Relaxed point defects in Tl3BeCl5 (I4/mcm)

Each is one defect in a periodic cell, named by the atoms that it adds and removes. Nearby atoms may have rearranged, and its site needn't be the most stable one. Unless it was free, the lattice is the bulk crystal's, which may come from another functional.

Be in place of one Cl atom (Be9Cl39Tl24, charge -1), loosely relaxed in r2SCAN+rVV10:
72
Lattice="-8.3852 -8.3852 0 8.3852 -8.3852 0 0 0 13.3645" pbc="T T T"
Tl 2.764 -7.066 0.013
Tl -1.45 -13.93 0.108
Cl 4.158 -12.524 0.097
Cl 8.359 -8.36 0.127
Tl -1.388 -5.557 0.116
Tl -5.606 -6.87 0.233
Cl -1.465 -11.309 1.905
Cl -5.37 -9.651 2.073
Cl 5.148 -7.559 2.084
Cl -2.981 -7.405 2.107
Cl 1.214 -5.278 2.136
Cl -1.102 -2.978 2.197
Cl 1.356 -12.987 2.524
Cl 2.714 -9.896 2.611
Be -4.215 -8.491 3.262
Be -0.34 -12.076 3.389
Be 0.05 -4.17 3.366
Tl 4.087 -4.213 3.351
Tl -0.04 -0.061 3.423
Tl -0.149 -8.763 3.492
Be 4.091 -8.544 3.478
Tl -4.116 -4.192 3.796
Be 1.598 -11.357 4.1
Cl -1.333 -13.645 4.231
Cl -5.408 -7.287 4.378
Cl -3.146 -9.658 4.537
Cl 5.373 -9.619 4.601
Cl 3.019 -7.254 4.55
Cl -1.024 -5.371 4.579
Cl 1.201 -2.98 4.564
Tl 1.577 -13.522 6.266
Tl -1.012 -11.214 6.353
Tl 2.816 -10.084 6.423
Tl -2.81 -7.118 6.65
Cl -4.153 -12.535 6.651
Cl -8.373 -8.396 6.652
Cl -0.001 -8.396 6.684
Tl 5.536 -7.017 6.656
Tl 1.435 -5.581 6.683
Tl -5.535 -9.715 6.753
Tl -1.23 -2.815 6.784
Cl -3.963 -4.288 6.96
Cl -1.137 -13.815 8.8
Cl -5.371 -7.116 8.762
Cl -1.06 -5.501 8.819
Cl 1.238 -11.525 8.869
Cl 5.491 -9.448 8.907
Cl 3.144 -7.101 8.869
Cl 1.222 -3.108 8.896
Cl -3.037 -9.437 8.959
Tl 0.017 -16.66 9.889
Tl -4.105 -12.573 9.907
Tl 0.079 -8.452 9.931
Be 0.013 -12.683 9.994
Be 4.264 -8.311 10.024
Be -4.272 -8.231 10.028
Be 0.032 -4.309 10.031
Tl 4.156 -12.554 10.107
Cl -1.163 -11.512 11.179
Cl 3.056 -9.498 11.167
Cl -5.497 -9.35 11.211
Cl -1.183 -3.155 11.173
Cl 1.124 -13.829 11.27
Cl 5.376 -7.172 11.306
Cl -3.182 -7.041 11.271
Cl 1.163 -5.438 11.262
Tl -2.948 -9.697 13.147
Tl 1.309 -11.147 13.244
Cl -0.078 -8.404 13.246
Tl 5.622 -9.802 13.285
Cl 4.141 -4.273 13.295
Tl 1.338 -2.838 13.298

Be in place of one Cl atom (Be9Cl39Tl24, charge -3, atomic moments summing to 0.8 μB), loosely relaxed in r2SCAN+rVV10:
72
Lattice="-8.3852 -8.3852 0 8.3852 -8.3852 0 0 0 13.3645" pbc="T T T"
Tl 1.331 -11.262 0.023
Tl 5.603 -9.794 0
Tl -5.531 -7.008 0.041
Tl -2.813 -9.727 0.071
Tl -1.389 -5.592 0.219
Cl 3.077 -9.498 1.951
Cl 5.372 -7.196 2.012
Cl 1.054 -13.849 2.081
Cl -1.27 -11.538 2.085
Cl -5.406 -9.599 2.118
Cl 1.265 -5.218 2.121
Cl -1.052 -2.957 2.138
Cl -3.102 -7.261 2.198
Be 4.214 -8.356 3.197
Be -4.259 -8.438 3.333
Be 0.065 -4.14 3.343
Tl -0.025 -16.698 3.37
Tl -4.105 -12.602 3.4
Be 0.012 -12.574 3.449
Tl 3.458 -12.299 3.667
Tl 0.273 -9.121 3.652
Cl 5.384 -9.539 4.326
Cl 3.024 -7.183 4.317
Cl -1.262 -13.861 4.468
Cl -3.136 -9.634 4.524
Cl -5.46 -7.325 4.525
Cl -1.078 -5.325 4.495
Cl 1.204 -2.982 4.579
Be 1.23 -11.346 4.801
Tl 1.424 -13.53 6.447
Tl -0.953 -11.157 6.434
Tl 2.738 -9.816 6.405
Tl -2.863 -7.036 6.54
Tl -1.374 -2.803 6.636
Tl -5.548 -9.718 6.747
Cl 8.329 -8.423 6.688
Tl 5.207 -7.345 6.675
Tl 1.385 -5.589 6.657
Cl 4.155 -4.231 6.672
Cl -0.046 -8.242 6.84
Cl -4.048 -4.214 6.835
Cl -1.149 -13.717 8.801
Cl -2.977 -9.484 8.834
Cl -1.191 -5.369 8.798
Cl -5.29 -7.173 8.856
Cl 1.138 -3.068 8.901
Cl 1.217 -11.364 8.982
Cl 5.474 -9.506 9.021
Cl 3.092 -7.077 9.053
Tl 0.031 -16.644 9.839
Tl -4.057 -12.523 9.841
Be -0.006 -12.577 10.014
Tl 4.176 -12.553 10.017
Tl 0.03 -8.41 10.031
Be -4.134 -8.339 10.026
Be -0.058 -4.244 10.041
Be 4.246 -8.341 10.118
Cl 1.136 -13.772 11.215
Cl -1.19 -11.427 11.22
Cl -5.307 -9.52 11.185
Cl -1.215 -3.114 11.245
Cl 3.07 -9.514 11.288
Cl -2.978 -7.194 11.252
Cl 5.421 -7.203 11.328
Cl 1.046 -5.418 11.255
Cl 4.163 -12.594 13.271
Cl -4.197 -12.549 13.323
Cl -8.353 -8.396 13.346
Cl -0.005 -8.425 13.291
Tl 2.802 -6.97 13.349
Tl 1.359 -2.833 13.281
Tl -1.332 -13.91 13.352

Be in place of one Cl atom (Be9Cl39Tl24, charge +2, atomic moments summing to 0.5 μB), relaxed in r2SCAN+rVV10:
72
Lattice="-8.3852 -8.3852 0 8.3852 -8.3852 0 0 0 13.3645" pbc="T T T"
Tl -0.588 -13.714 0.003
Tl 2.359 -7.383 0.004
Tl -5.614 -6.955 0.005
Be 5.369 -6.217 0
Tl -1.365 -5.595 0.009
Cl -4.227 -4.36 0.005
Cl 5.418 -7.244 1.795
Cl -1.088 -11.503 2.136
Cl -3.128 -7.264 2.063
Cl 1.208 -5.336 2.121
Cl -1.034 -2.958 2.087
Cl -5.408 -9.592 2.192
Cl 3.034 -9.598 2.203
Cl 1.341 -13.785 2.495
Be -4.191 -8.435 3.332
Be 4.189 -8.391 3.285
Be 0.028 -4.183 3.309
Be 0.024 -12.588 3.45
Tl -0.052 -8.429 3.426
Tl -4.154 -12.521 3.498
Tl -4.153 -4.246 3.455
Tl -8.239 -8.393 3.605
Cl 5.508 -9.413 4.371
Cl 3.158 -7.113 4.396
Cl -1.189 -5.348 4.439
Cl -1.222 -13.764 4.544
Cl -2.954 -9.59 4.46
Cl 1.104 -11.337 4.64
Cl -5.265 -7.298 4.624
Cl 1.164 -3.063 4.572
Tl 1.373 -13.908 6.673
Cl 4.19 -12.549 6.679
Tl -1.363 -11.228 6.689
Tl -5.455 -9.795 6.688
Tl 2.922 -9.672 6.685
Cl -8.334 -8.423 6.679
Cl 0.088 -8.405 6.675
Tl -2.764 -7.047 6.676
Tl 5.56 -7.04 6.681
Tl 1.335 -5.573 6.682
Cl 4.183 -4.255 6.685
Tl -1.375 -2.863 6.683
Cl 1.115 -11.353 8.73
Cl -5.261 -7.285 8.733
Cl -1.215 -13.773 8.818
Cl 1.156 -3.072 8.803
Cl -2.951 -9.578 8.912
Cl -1.189 -5.363 8.91
Cl 5.509 -9.41 8.995
Cl 3.16 -7.11 8.966
Tl -8.239 -8.392 9.751
Be 0.029 -12.599 9.917
Tl -4.153 -12.52 9.865
Tl -0.05 -8.431 9.943
Tl -4.155 -4.249 9.908
Be -4.19 -8.419 10.031
Be 4.191 -8.386 10.08
Be 0.018 -4.201 10.053
Cl 1.339 -13.797 10.88
Cl -1.089 -11.515 11.226
Cl -5.412 -9.575 11.166
Cl 3.036 -9.592 11.164
Cl 1.196 -5.355 11.244
Cl -3.131 -7.247 11.303
Cl -1.056 -2.985 11.274
Cl 5.42 -7.239 11.568
Cl -0.231 -8.509 13.344
Tl 1.415 -11.317 13.363
Tl 5.378 -10.091 13.363
Tl -2.903 -9.824 13.357
Cl 4.275 -4.591 13.362
Tl 1.433 -2.999 13.352

Be in place of one Cl atom (Be9Cl39Tl24, charge -2, atomic moments summing to 1.3 μB), relaxed in r2SCAN+rVV10:
72
Lattice="-8.3852 -8.3852 0 8.3852 -8.3852 0 0 0 13.3645" pbc="T T T"
Tl -1.356 -13.933 0.013
Tl -2.815 -9.729 0.04
Cl -8.373 -8.389 0.002
Tl -5.527 -7.004 0.039
Tl -1.373 -5.573 0.183
Cl 1.101 -13.79 2.118
Cl -1.21 -11.475 2.121
Cl -5.388 -9.584 2.123
Cl 3.049 -9.528 2.052
Cl 5.355 -7.227 2.089
Cl 1.249 -5.258 2.146
Cl -3.072 -7.265 2.168
Cl -1.07 -2.952 2.151
Tl -0.007 -16.749 3.336
Be -4.228 -8.42 3.325
Be 4.198 -8.379 3.283
Be 0.045 -4.153 3.347
Tl -4.17 -12.581 3.355
Be 0.017 -12.563 3.423
Tl 3.583 -12.379 3.635
Tl 0.193 -8.99 3.628
Cl 3.029 -7.217 4.448
Cl -1.243 -13.824 4.463
Cl -3.1 -9.613 4.518
Cl 5.355 -9.549 4.452
Cl -5.424 -7.291 4.514
Cl -1.105 -5.318 4.511
Cl 1.202 -2.988 4.564
Be 1.222 -11.354 4.813
Tl 2.658 -9.917 6.426
Tl 1.397 -13.641 6.478
Tl -1.056 -11.175 6.478
Tl 5.476 -7.096 6.645
Tl -2.848 -7.035 6.581
Tl -5.526 -9.706 6.735
Cl 8.373 -8.395 6.674
Tl 1.37 -5.544 6.657
Cl 4.183 -4.197 6.666
Tl -1.343 -2.821 6.65
Cl -0.026 -8.28 6.827
Cl -4.089 -4.215 6.816
Cl -1.164 -13.743 8.792
Cl -1.18 -5.363 8.812
Cl -2.991 -9.499 8.851
Cl 5.428 -9.5 8.882
Cl -5.308 -7.176 8.856
Cl 3.089 -7.13 8.893
Cl 1.16 -3.052 8.879
Cl 1.185 -11.41 8.953
Tl 0.025 -16.704 9.886
Tl -4.114 -12.541 9.875
Be -0.024 -12.606 10.023
Tl 4.189 -12.564 10.019
Tl 0.008 -8.392 10.03
Be -4.149 -8.339 10.028
Be 4.233 -8.345 10.03
Be -0.033 -4.225 10.032
Cl 1.112 -13.793 11.223
Cl -1.206 -11.459 11.218
Cl -5.323 -9.512 11.202
Cl 3.061 -9.505 11.222
Cl 1.1 -5.399 11.226
Cl -1.193 -3.07 11.218
Cl -2.996 -7.193 11.256
Cl 5.394 -7.205 11.257
Cl 4.16 -12.579 13.281
Tl 1.342 -11.238 13.34
Cl 0.001 -8.421 13.296
Tl 1.353 -2.841 13.301
Cl -4.194 -12.567 13.356
Tl 5.57 -9.783 13.361
Tl 2.804 -7.005 13.359

Be in place of one Cl atom (Be9Cl39Tl24, charge -4, atomic moments summing to 0.4 μB), relaxed in r2SCAN+rVV10:
72
Lattice="-8.3852 -8.3852 0 8.3852 -8.3852 0 0 0 13.3645" pbc="T T T"
Tl -2.771 -9.707 0.146
Tl -5.523 -6.999 0.054
Tl 1.36 -11.276 0.223
Tl -1.393 -5.625 0.274
Cl 3.153 -9.365 1.836
Cl 5.454 -7.129 1.993
Cl 0.97 -13.94 2.105
Cl -1.323 -11.603 2.118
Cl -5.437 -9.605 2.085
Cl 1.303 -5.173 2.067
Cl -1.023 -2.946 2.124
Cl -3.166 -7.246 2.257
Be 4.259 -8.292 3.148
Be 0.105 -4.128 3.317
Tl -0.058 -16.707 3.4
Tl -4.096 -12.609 3.422
Be -4.319 -8.466 3.352
Be 0.016 -12.609 3.513
Tl 0.3 -9.111 3.571
Tl 3.265 -12.251 3.679
Cl 3.046 -7.122 4.245
Cl 5.392 -9.507 4.273
Cl -1.037 -5.335 4.442
Cl -1.284 -13.877 4.543
Cl -3.197 -9.665 4.534
Cl -5.536 -7.403 4.564
Cl 1.238 -2.993 4.574
Be 1.212 -11.329 4.786
Tl 2.685 -9.821 6.282
Tl -0.902 -11.169 6.382
Tl 1.43 -13.571 6.527
Tl -2.869 -7.028 6.483
Tl -1.381 -2.87 6.596
Cl -0.109 -0.114 6.647
Tl 5.08 -7.448 6.68
Tl 1.37 -5.626 6.652
Cl 4.112 -4.232 6.71
Tl -5.542 -9.729 6.788
Cl -0.06 -8.242 6.824
Cl -4.029 -4.213 6.868
Cl -1.193 -5.414 8.783
Cl -1.205 -13.657 8.878
Cl -2.931 -9.501 8.85
Cl -5.186 -7.158 8.909
Cl 1.093 -3.065 8.934
Cl 1.198 -11.337 8.989
Cl 5.489 -9.512 9.034
Cl 3.073 -7.097 9.099
Tl 0.08 -16.511 9.69
Tl -4.055 -12.509 9.847
Tl 4.136 -12.532 9.994
Tl 0.057 -8.441 10.029
Be -0.097 -4.274 10.038
Be -0.009 -12.524 10.051
Be -4.056 -8.35 10.061
Be 4.251 -8.366 10.136
Cl 1.159 -13.723 11.224
Cl -5.259 -9.515 11.201
Cl -1.156 -11.366 11.279
Cl 3.089 -9.542 11.312
Cl -2.901 -7.224 11.301
Cl 5.433 -7.213 11.326
Cl 1.008 -5.438 11.255
Cl -1.28 -3.189 11.251
Tl 1.348 -2.819 13.22
Tl -1.319 -13.889 13.306
Cl 4.174 -12.59 13.266
Cl -4.19 -12.502 13.276
Tl 5.65 -9.779 13.344
Cl -8.324 -8.386 13.28
Cl 0.05 -8.432 13.27
Tl 2.835 -6.931 13.295

Be in place of one Tl atom (Be9Cl40Tl23, charge +1), relaxed in r2SCAN+rVV10:
72
Lattice="-8.3852 -8.3852 0 8.3852 -8.3852 0 0 0 13.3645" pbc="T T T"
Cl 0.019 -16.638 0.008
Tl -5.533 -7.216 0.007
Tl -1.617 -5.337 0
Cl 1.224 -13.27 1.727
Cl 0.945 -5.432 2.039
Cl -5.214 -9.624 2.086
Cl -2.875 -7.326 2.052
Cl 5.317 -7.088 2.162
Cl -1.307 -3.03 2.156
Cl 3.125 -9.487 2.255
Cl -1.513 -11.502 2.44
Be -0.009 -12.485 3.274
Be -4.133 -8.355 3.268
Be -0.119 -4.242 3.298
Tl 4.026 -4.24 3.335
Tl 0.071 -0.12 3.345
Be 4.222 -8.287 3.391
Tl 4.157 -12.362 3.465
Tl 0.002 -8.431 3.497
Cl -5.385 -7.073 4.211
Cl -0.732 -14.001 4.381
Cl 1.123 -3.084 4.422
Cl 1.136 -11.347 4.489
Cl -1.249 -5.378 4.526
Cl -3.071 -9.408 4.641
Cl 5.455 -9.363 4.614
Cl 3.003 -7.142 4.567
Tl 1.465 -13.985 6.673
Cl -4.213 -12.485 6.686
Cl 4.209 -12.403 6.674
Tl -1.329 -11.269 6.69
Tl -5.528 -9.727 6.677
Tl 2.837 -9.605 6.677
Cl -8.311 -8.397 6.686
Cl -0.096 -8.367 6.682
Tl -2.978 -6.93 6.677
Tl 5.688 -6.884 6.677
Tl 1.325 -5.5 6.679
Tl -1.312 -2.799 6.68
Cl -3.078 -9.394 8.718
Cl 5.455 -9.362 8.743
Cl 3.003 -7.14 8.79
Cl -1.245 -5.381 8.826
Cl 1.152 -11.359 8.867
Cl 1.125 -3.089 8.94
Cl -0.728 -14.005 8.973
Cl -5.39 -7.061 9.136
Tl 4.162 -12.372 9.89
Tl 0.004 -8.438 9.866
Be 4.223 -8.287 9.965
Tl 4.022 -4.237 10.026
Tl 0.072 -0.121 10.01
Be -0.001 -12.49 10.08
Be -4.14 -8.34 10.089
Be -0.119 -4.248 10.06
Cl -1.507 -11.499 10.901
Cl 3.125 -9.486 11.102
Cl 5.316 -7.086 11.193
Cl -1.307 -3.034 11.202
Cl -5.221 -9.609 11.272
Cl -2.885 -7.31 11.306
Cl 0.939 -5.439 11.323
Cl 1.224 -13.275 11.631
Tl -1.513 -13.789 13.359
Cl 3.755 -12.258 13.358
Be 1.745 -12.057 13.359
Cl 0.77 -10.394 13.36
Tl -2.623 -9.964 13.356
Tl 5.537 -9.515 13.36
Tl 2.802 -7.102 13.36
Cl 4.007 -4.226 13.358
Tl 1.28 -2.799 13.359

Tl in place of one Cl atom (Be8Cl39Tl25, charge +2), relaxed in r2SCAN+rVV10:
72
Lattice="-8.3852 -8.3852 0 8.3852 -8.3852 0 0 0 13.3645" pbc="T T T"
Cl 4.174 -12.59 0.019
Cl 4.178 -4.183 0.047
Tl -1.573 -13.714 0.141
Tl 5.316 -9.949 0.117
Tl -5.35 -6.852 0.145
Tl 1.543 -3.027 0.135
Cl -1.17 -11.366 2.117
Cl 2.989 -9.56 2.115
Cl -2.987 -7.224 2.113
Cl 1.149 -5.373 2.115
Cl 1.101 -13.75 2.171
Cl -5.357 -9.508 2.184
Cl 5.396 -7.307 2.164
Cl -1.127 -2.998 2.17
Be -0.03 -12.54 3.343
Be -4.149 -8.364 3.346
Be 4.165 -8.416 3.337
Be 0.005 -4.209 3.342
Tl 0.004 -8.377 3.394
Tl 0 -16.768 3.468
Tl -4.198 -12.553 3.45
Tl 4.183 -12.579 3.453
Cl -1.219 -13.676 4.524
Cl 1.146 -11.37 4.517
Cl 5.277 -9.607 4.541
Cl -2.974 -9.526 4.529
Cl -5.287 -7.17 4.522
Cl 2.997 -7.222 4.491
Cl -1.166 -5.386 4.514
Cl 1.193 -3.075 4.529
Cl 8.377 -8.384 6.456
Tl 1.373 -13.83 6.604
Tl -5.443 -9.755 6.605
Tl 5.43 -7 6.601
Tl -1.381 -2.941 6.619
Cl -4.194 -12.568 6.691
Cl 4.188 -12.575 6.696
Tl 1.342 -5.57 6.736
Tl -1.339 -11.199 6.766
Tl 2.808 -9.733 6.756
Cl -0.002 -8.382 6.771
Tl -2.814 -7.034 6.761
Cl -1.192 -13.816 8.776
Cl 5.404 -9.564 8.783
Cl -5.427 -7.186 8.779
Cl 1.191 -2.968 8.775
Cl 1.194 -11.551 8.979
Cl -3.155 -9.564 8.973
Cl 3.133 -7.184 8.96
Cl -1.169 -5.26 8.971
Tl -0.002 -0.003 9.302
Tl -4.195 -12.569 9.944
Tl -4.183 -4.188 9.944
Tl 0.001 -8.376 10.028
Be -0.048 -12.734 10.058
Be 4.318 -8.414 10.055
Be -4.347 -8.335 10.059
Be 0.05 -4.055 10.055
Cl -1.226 -11.557 11.225
Cl 3.141 -9.588 11.226
Cl -3.179 -7.159 11.238
Cl 1.227 -5.204 11.248
Cl 1.017 -13.979 11.286
Cl -5.595 -9.409 11.274
Cl 5.561 -7.339 11.277
Cl -1.042 -2.812 11.26
Tl 8.339 -8.38 12.562
Tl 1.274 -11.217 13.303
Tl -2.836 -9.676 13.299
Cl -0.005 -8.377 13.286
Tl 2.832 -7.086 13.327
Tl -1.292 -5.547 13.31

Tl in place of one Cl atom (Be8Cl39Tl25, charge +4), loosely relaxed in r2SCAN+rVV10:
72
Lattice="-8.3852 -8.3852 0 8.3852 -8.3852 0 0 0 13.3645" pbc="T T T"
Tl 1.366 -2.874 0.007
Tl 1.415 -11.301 0.054
Cl 4.22 -4.283 0.053
Cl -4.159 -4.229 0.064
Cl -0.013 -8.372 0.252
Cl 1.026 -13.855 2.089
Cl -2.913 -7.223 2.093
Cl 1.051 -5.519 2.13
Cl -5.27 -9.539 2.16
Cl 5.438 -7.375 2.201
Cl -1.199 -3.077 2.22
Cl -1.049 -11.288 2.369
Cl 2.952 -9.62 2.509
Tl -0.388 -7.96 2.812
Be -0.398 -12.973 3.017
Tl -3.999 -4.265 3.182
Tl -4.204 -12.441 3.336
Tl 0.067 -0.135 3.277
Be -4.167 -8.357 3.359
Be 4.271 -8.378 3.448
Be -0.018 -4.27 3.351
Cl -5.329 -7.122 4.419
Cl 1.236 -3.132 4.456
Cl -1.18 -13.783 4.573
Cl -2.94 -9.399 4.565
Cl 3.135 -7.023 4.562
Cl -1.127 -5.482 4.557
Cl 5.269 -9.502 4.815
Tl 1.27 -9.002 4.977
Cl 4.144 -12.594 6.589
Tl -5.539 -9.691 6.647
Tl -1.143 -2.859 6.647
Tl 1.246 -14.123 6.746
Cl -4.136 -12.528 6.697
Tl -1.465 -11.291 6.702
Cl 8.353 -8.409 6.744
Tl -2.988 -6.993 6.746
Tl 3.158 -10.231 6.807
Tl 1.441 -5.369 6.818
Cl -0.237 -8.194 6.932
Tl 5.565 -6.994 6.942
Cl 2.783 -7.711 8.521
Cl 1.258 -11.289 8.718
Cl 5.089 -9.903 8.687
Cl -3.047 -9.57 8.8
Cl -1.167 -5.302 8.83
Cl 1.208 -2.977 8.823
Cl -1.087 -13.583 8.858
Cl -5.39 -7.256 8.893
Be 3.984 -8.59 9.908
Tl -4.183 -12.483 10.036
Be 0.122 -12.445 10.013
Be -4.189 -8.441 10.034
Be 0.041 -4.177 9.995
Tl -8.273 -8.427 10.058
Tl -0.058 -8.347 10.111
Tl -4.152 -4.374 10.217
Cl 5.247 -7.326 10.809
Cl 1.248 -5.369 11.124
Cl 1.266 -13.632 11.182
Cl -0.994 -11.264 11.208
Cl -5.343 -9.625 11.224
Cl -3.018 -7.303 11.243
Cl -1.095 -2.965 11.178
Cl 2.937 -9.624 11.253
Tl -1.375 -14.101 13.012
Tl -1.36 -5.401 13.181
Tl -2.916 -9.909 13.306
Tl 5.56 -9.751 13.303
Tl -5.569 -7.127 13.293
Tl 2.979 -7.025 13.319
Cl 0.005 -0.061 13.351

Tl in place of one Cl atom (Be8Cl39Tl25, charge -2, atomic moments summing to 0.8 μB), loosely relaxed in r2SCAN+rVV10:
72
Lattice="-8.3852 -8.3852 0 8.3852 -8.3852 0 0 0 13.3645" pbc="T T T"
Tl -2.707 -9.95 0.013
Tl 5.606 -9.484 0.049
Tl -1.41 -5.563 0.023
Tl -1.198 -13.732 0.073
Cl -5.206 -9.685 2.137
Cl 1.233 -13.544 2.209
Cl 1.143 -5.437 2.2
Cl -1.227 -3.108 2.176
Cl 2.876 -9.515 2.267
Cl -2.9 -7.328 2.305
Cl 5.133 -7.093 2.262
Cl -1.108 -11.184 2.473
Tl -0.08 -16.676 3.128
Tl 4.188 -12.569 3.254
Be 0 -4.216 3.338
Tl 4.15 -4.201 3.307
Be -4.176 -8.463 3.376
Tl 0.027 -8.331 3.428
Be 4.059 -8.344 3.406
Be 0.068 -12.48 3.457
Cl -5.437 -7.278 4.433
Cl -1.114 -13.738 4.537
Cl 5.3 -9.534 4.494
Cl 1.171 -3.009 4.472
Cl -1.137 -5.337 4.592
Cl 1.271 -11.453 4.721
Cl -3.15 -9.589 4.709
Cl 2.948 -7.213 4.681
Tl -1.332 -11.266 6.649
Cl 8.336 -8.385 6.64
Tl -2.914 -7.002 6.613
Cl -4.17 -4.177 6.636
Tl -1.355 -2.772 6.646
Tl 1.403 -14.048 6.692
Tl -5.67 -9.751 6.72
Tl 2.897 -9.732 6.713
Cl -0.014 -8.358 6.669
Tl 5.586 -7.035 6.655
Tl 1.326 -5.479 6.723
Cl 4.174 -4.193 6.686
Cl -3.025 -9.505 8.589
Cl 1.224 -11.464 8.672
Cl 3.031 -7.21 8.747
Cl -1.24 -5.317 8.724
Cl -1.131 -13.769 8.783
Cl 5.363 -9.555 8.837
Cl -5.356 -7.246 8.939
Cl 1.107 -3.022 8.924
Be 0.018 -12.526 9.908
Tl 0.029 -8.373 9.918
Be -4.07 -8.448 9.954
Be 4.162 -8.377 9.975
Be -0.089 -4.249 10.01
Tl 4.205 -4.258 10.052
Tl 4.151 -12.59 10.159
Tl -8.359 -8.402 10.185
Cl -1.172 -11.238 10.894
Cl -5.066 -9.745 11.132
Cl 2.952 -9.55 11.09
Cl -2.837 -7.316 11.078
Cl 5.276 -7.176 11.142
Cl 1.056 -5.487 11.115
Cl 1.174 -13.601 11.156
Cl -1.304 -3.159 11.206
Tl -0.002 -16.515 13.333
Tl -5.404 -7.303 13.311
Tl 2.824 -7.055 13.326
Cl 4.13 -4.279 13.338
Tl 1.174 -2.729 13.282
Cl 4.104 -12.613 13.361
Tl 1.248 -11.22 13.354
Cl -0.014 -8.371 13.355

Tl in place of one Cl atom (Be8Cl39Tl25, charge -4), loosely relaxed in r2SCAN+rVV10:
72
Lattice="-8.3852 -8.3852 0 8.3852 -8.3852 0 0 0 13.3645" pbc="T T T"
Cl -0.007 -8.38 0.006
Tl 2.894 -7.203 0.003
Tl -1.226 -5.473 0.003
Cl 1.28 -13.524 2.275
Cl -5.164 -9.683 2.292
Cl 5.158 -7.104 2.305
Cl -1.285 -3.213 2.283
Cl -1.117 -11.2 2.362
Cl 2.841 -9.524 2.381
Cl -2.843 -7.265 2.377
Cl 1.122 -5.531 2.372
Tl -0.013 -16.749 3.03
Tl -4.193 -4.195 3.159
Tl 4.188 -4.191 3.15
Be 0.029 -12.459 3.43
Be -4.102 -8.424 3.439
Be 4.093 -8.363 3.448
Be -0.037 -4.279 3.437
Tl -0.001 -8.374 3.487
Cl -1.167 -13.691 4.512
Cl 5.321 -9.557 4.535
Cl -5.339 -7.228 4.515
Cl 1.143 -3.043 4.532
Cl 1.171 -11.411 4.735
Cl -3.039 -9.56 4.738
Cl 3.017 -7.233 4.74
Cl -1.186 -5.345 4.724
Tl 1.346 -14.044 6.676
Cl 4.19 -12.578 6.684
Tl -1.386 -11.311 6.678
Tl 2.92 -9.77 6.678
Tl -5.664 -9.742 6.693
Cl -0.009 -8.388 6.669
Cl 8.38 -8.384 6.662
Tl -2.938 -7.002 6.66
Tl 5.654 -7.019 6.679
Tl 1.369 -5.466 6.653
Cl 4.187 -4.191 6.681
Tl -1.353 -2.724 6.7
Cl 1.162 -11.407 8.619
Cl -3.019 -9.527 8.614
Cl 3.001 -7.217 8.606
Cl -1.162 -5.387 8.617
Cl -1.15 -13.715 8.84
Cl 5.305 -9.542 8.835
Cl -5.322 -7.203 8.842
Cl 1.176 -3.1 8.84
Tl -0.01 -8.388 9.849
Be 0.027 -12.466 9.924
Be -4.089 -8.403 9.917
Be 4.068 -8.344 9.908
Be -0.027 -4.326 9.921
Tl 4.188 -12.577 10.193
Tl 4.182 -4.194 10.207
Tl -0.009 -0.024 10.291
Cl -1.13 -11.214 10.988
Cl 2.816 -9.507 10.971
Cl -2.838 -7.25 10.993
Cl 5.136 -7.087 11.049
Cl 1.112 -5.574 11.006
Cl 1.285 -13.515 11.083
Cl -5.152 -9.673 11.051
Cl -1.287 -3.247 11.052
Tl 5.572 -9.332 13.345
Tl 8.338 -8.359 13.334
Tl -1.008 -13.947 13.351
Cl 4.198 -12.567 13.363
Tl 1.241 -11.267 13.356
Tl -2.898 -9.566 13.359
Tl -5.595 -7.421 13.356
Cl 4.191 -4.198 13.363
Tl 0.986 -2.788 13.35

Tl in place of one Cl atom (Be8Cl39Tl25, charge +1, atomic moments summing to 0.4 μB), relaxed in r2SCAN+rVV10:
72
Lattice="-8.3852 -8.3852 0 8.3852 -8.3852 0 0 0 13.3645" pbc="T T T"
Tl -1.513 -13.805 0.148
Cl 4.182 -12.574 0.053
Tl 5.396 -9.892 0.122
Tl -5.415 -6.883 0.149
Cl 4.188 -4.188 0.067
Tl 1.508 -2.968 0.133
Cl -1.159 -11.332 2.125
Cl 2.954 -9.548 2.12
Cl -2.957 -7.237 2.126
Cl 1.15 -5.407 2.129
Cl 1.142 -13.686 2.214
Cl -5.312 -9.536 2.215
Cl 5.308 -7.247 2.221
Cl -1.152 -3.053 2.202
Tl -0.015 -16.748 3.118
Be -0.025 -12.493 3.358
Be -4.118 -8.369 3.359
Tl -0.003 -8.381 3.43
Be 4.109 -8.414 3.359
Be 0.009 -4.246 3.354
Tl -4.202 -12.557 3.462
Tl 4.184 -12.575 3.461
Cl -1.23 -13.625 4.523
Cl 5.233 -9.617 4.535
Cl -5.251 -7.16 4.521
Cl 2.952 -7.244 4.547
Cl -1.158 -5.409 4.542
Cl 1.21 -3.118 4.529
Cl 1.139 -11.338 4.555
Cl -2.962 -9.531 4.56
Cl 8.377 -8.382 6.158
Tl 1.334 -13.918 6.606
Tl -5.535 -9.713 6.613
Tl 5.514 -7.042 6.598
Tl -1.335 -2.853 6.612
Cl -4.196 -12.569 6.698
Cl 4.19 -12.577 6.702
Tl -1.343 -11.198 6.784
Tl 2.806 -9.738 6.781
Cl -0.004 -8.383 6.752
Tl -2.82 -7.034 6.767
Tl 1.338 -5.563 6.757
Cl -1.202 -13.781 8.802
Cl 5.372 -9.572 8.816
Cl -5.393 -7.175 8.816
Cl 1.19 -2.999 8.812
Cl -3.122 -9.553 8.929
Cl 3.111 -7.192 8.92
Cl -1.168 -5.287 8.932
Cl 1.189 -11.532 8.951
Tl 8.367 -8.39 9.329
Tl -4.193 -12.575 9.934
Tl -4.181 -4.193 9.94
Tl 0.001 -8.366 10.038
Be -0.04 -12.692 10.069
Be 4.276 -8.397 10.064
Be -4.291 -8.345 10.062
Be 0.031 -4.106 10.064
Cl -1.224 -11.509 11.222
Cl 3.098 -9.578 11.226
Cl -3.118 -7.169 11.235
Cl 1.22 -5.266 11.237
Cl 1.066 -13.878 11.299
Cl -5.463 -9.478 11.277
Cl 5.455 -7.275 11.281
Cl -1.106 -2.937 11.276
Tl 0 -0.008 12.515
Tl 1.291 -11.226 13.314
Tl -2.843 -9.686 13.319
Cl -0.005 -8.38 13.274
Tl 2.837 -7.077 13.337
Tl -1.306 -5.537 13.329
